Relaxed crystal structures

Li6FeCl8 (Fm-3m), relaxed in r2SCAN:
{"group": "Fm-3m", "cell": {"a": 10.246}, "sites": [["Li", "24d", 0, 0.25, 0.25], ["Fe", "4a", 0, 0, 0], ["Cl", "8c", 0.25, 0.25, 0.25], ["Cl", "24e", 0.2415, 0, 0]]}

Li6NiCl8 (Fm-3m), relaxed in r2SCAN:
{"group": "Fm-3m", "cell": {"a": 10.192}, "sites": [["Li", "24d", 0, 0.25, 0.25], ["Ni", "4a", 0, 0, 0], ["Cl", "8c", 0.25, 0.25, 0.25], ["Cl", "24e", 0.237, 0, 0]]}

Li6VCl8 (Fm-3m), relaxed in r2SCAN:
{"group": "Fm-3m", "cell": {"a": 10.255}, "sites": [["Li", "24d", 0, 0.25, 0.25], ["V", "4a", 0, 0, 0], ["Cl", "8c", 0.25, 0.25, 0.25], ["Cl", "24e", 0.2421, 0, 0]]}

Li6AgCl8 (Fm-3m), relaxed in r2SCAN:
{"group": "Fm-3m", "cell": {"a": 10.304}, "sites": [["Li", "24d", 0, 0.25, 0.25], ["Ag", "4a", 0, 0, 0], ["Cl", "8c", 0.25, 0.25, 0.25], ["Cl", "24e", 0.2509, 0, 0]]}

Na6AgCl8 (Fm-3m), relaxed in r2SCAN:
{"group": "Fm-3m", "cell": {"a": 11.164}, "sites": [["Na", "24d", 0, 0.25, 0.25], ["Ag", "4a", 0, 0, 0], ["Cl", "8c", 0.25, 0.25, 0.25], ["Cl", "24e", 0.2357, 0, 0]]}

Na6AgCl8 (I4/mmm), relaxed in r2SCAN:
{"group": "I4/mmm", "cell": {"a": 7.853, "c": 11.334}, "sites": [["Na", "4c", 0, 0.5, 0], ["Na", "8f", 0.25, 0.25, 0.25], ["Ag", "2a", 0, 0, 0], ["Cl", "4d", 0, 0.5, 0.25], ["Cl", "4e", 0, 0, 0.258], ["Cl", "8h", 0.2257, 0.2257, 0]]}

Li6PdI8 (Fm-3m), relaxed in r2SCAN:
{"group": "Fm-3m", "cell": {"a": 11.97}, "sites": [["Li", "24d", 0, 0.25, 0.25], ["Pd", "4a", 0, 0, 0], ["I", "8c", 0.25, 0.25, 0.25], ["I", "24e", 0.2402, 0, 0]]}

Na6PdI8 (Fm-3m), relaxed in r2SCAN:
{"group": "Fm-3m", "cell": {"a": 12.791}, "sites": [["Na", "24d", 0, 0.25, 0.25], ["Pd", "4a", 0, 0, 0], ["I", "8c", 0.25, 0.25, 0.25], ["I", "24e", 0.2269, 0, 0]]}

Li6PdBr8 (Fm-3m), relaxed in r2SCAN:
{"group": "Fm-3m", "cell": {"a": 10.96}, "sites": [["Li", "24d", 0, 0.25, 0.25], ["Pd", "4a", 0, 0, 0], ["Br", "8c", 0.25, 0.25, 0.25], ["Br", "24e", 0.2439, 0, 0]]}

Li6PdBr6Cl2 (Fm-3m), relaxed in r2SCAN:
{"group": "Fm-3m", "cell": {"a": 10.782}, "sites": [["Li", "24d", 0, 0.25, 0.25], ["Pd", "4a", 0, 0, 0], ["Cl", "8c", 0.25, 0.25, 0.25], ["Br", "24e", 0.2467, 0, 0]]}

Ag6PdCl8 (Fm-3m), relaxed in r2SCAN:
{"group": "Fm-3m", "cell": {"a": 11.045}, "sites": [["Ag", "24d", 0, 0.25, 0.25], ["Pd", "4a", 0, 0, 0], ["Cl", "8c", 0.25, 0.25, 0.25], ["Cl", "24e", 0.2307, 0, 0]]}

Na6TiI8 (Fm-3m), relaxed in r2SCAN:
{"group": "Fm-3m", "cell": {"a": 12.824}, "sites": [["Na", "24d", 0, 0.25, 0.25], ["Ti", "4a", 0, 0, 0], ["I", "8c", 0.25, 0.25, 0.25], ["I", "24e", 0.2317, 0, 0]]}

Li6RhBr8 (I4/mmm), relaxed in r2SCAN:
{"group": "I4/mmm", "cell": {"a": 7.658, "c": 11.112}, "sites": [["Li", "4c", 0, 0.5, 0], ["Li", "8f", 0.25, 0.25, 0.25], ["Rh", "2a", 0, 0, 0], ["Br", "4d", 0, 0.5, 0.25], ["Br", "4e", 0, 0, 0.2562], ["Br", "8h", 0.2333, 0.2333, 0]]}

Li6PdBr8 (I4/mmm), no spin, relaxed in r2SCAN:
{"group": "I4/mmm", "cell": {"a": 7.588, "c": 11.51}, "sites": [["Li", "4c", 0, 0.5, 0], ["Li", "8f", 0.25, 0.25, 0.25], ["Pd", "2a", 0, 0, 0], ["Br", "4d", 0, 0.5, 0.25], ["Br", "4e", 0, 0, 0.2829], ["Br", "8h", 0.2306, 0.2306, 0]]}

Li6PdBr8 (Immm), relaxed in r2SCAN:
{"group": "Immm", "cell": {"a": 7.661, "b": 7.567, "c": 11.627}, "sites": [["Pd", "2a", 0, 0, 0], ["Li", "2c", 0.5, 0.5, 0], ["Li", "2d", 0.5, 0, 0.5], ["Li", "8k", 0.25, 0.25, 0.25], ["Br", "8n", 0.2294, 0.229, 0], ["Br", "4i", 0, 0, 0.2864], ["Br", "4j", 0.5, 0, 0.2629]]}

Li6PdBr8 (Pmmm), relaxed in r2SCAN:
{"group": "Pmmm", "cell": {"a": 3.728, "b": 7.619, "c": 12.166}, "sites": [["Pd", "1a", 0, 0, 0], ["Br", "2o", 0.5, 0.2162, 0], ["Br", "2q", 0, 0, 0.2738], ["Br", "2r", 0, 0.5, 0.2607], ["Li", "4v", 0.5, 0.2533, 0.2795], ["Li", "1c", 0, 0, 0.5], ["Li", "1g", 0, 0.5, 0.5], ["Br", "2p", 0.5, 0.2535, 0.5]]}
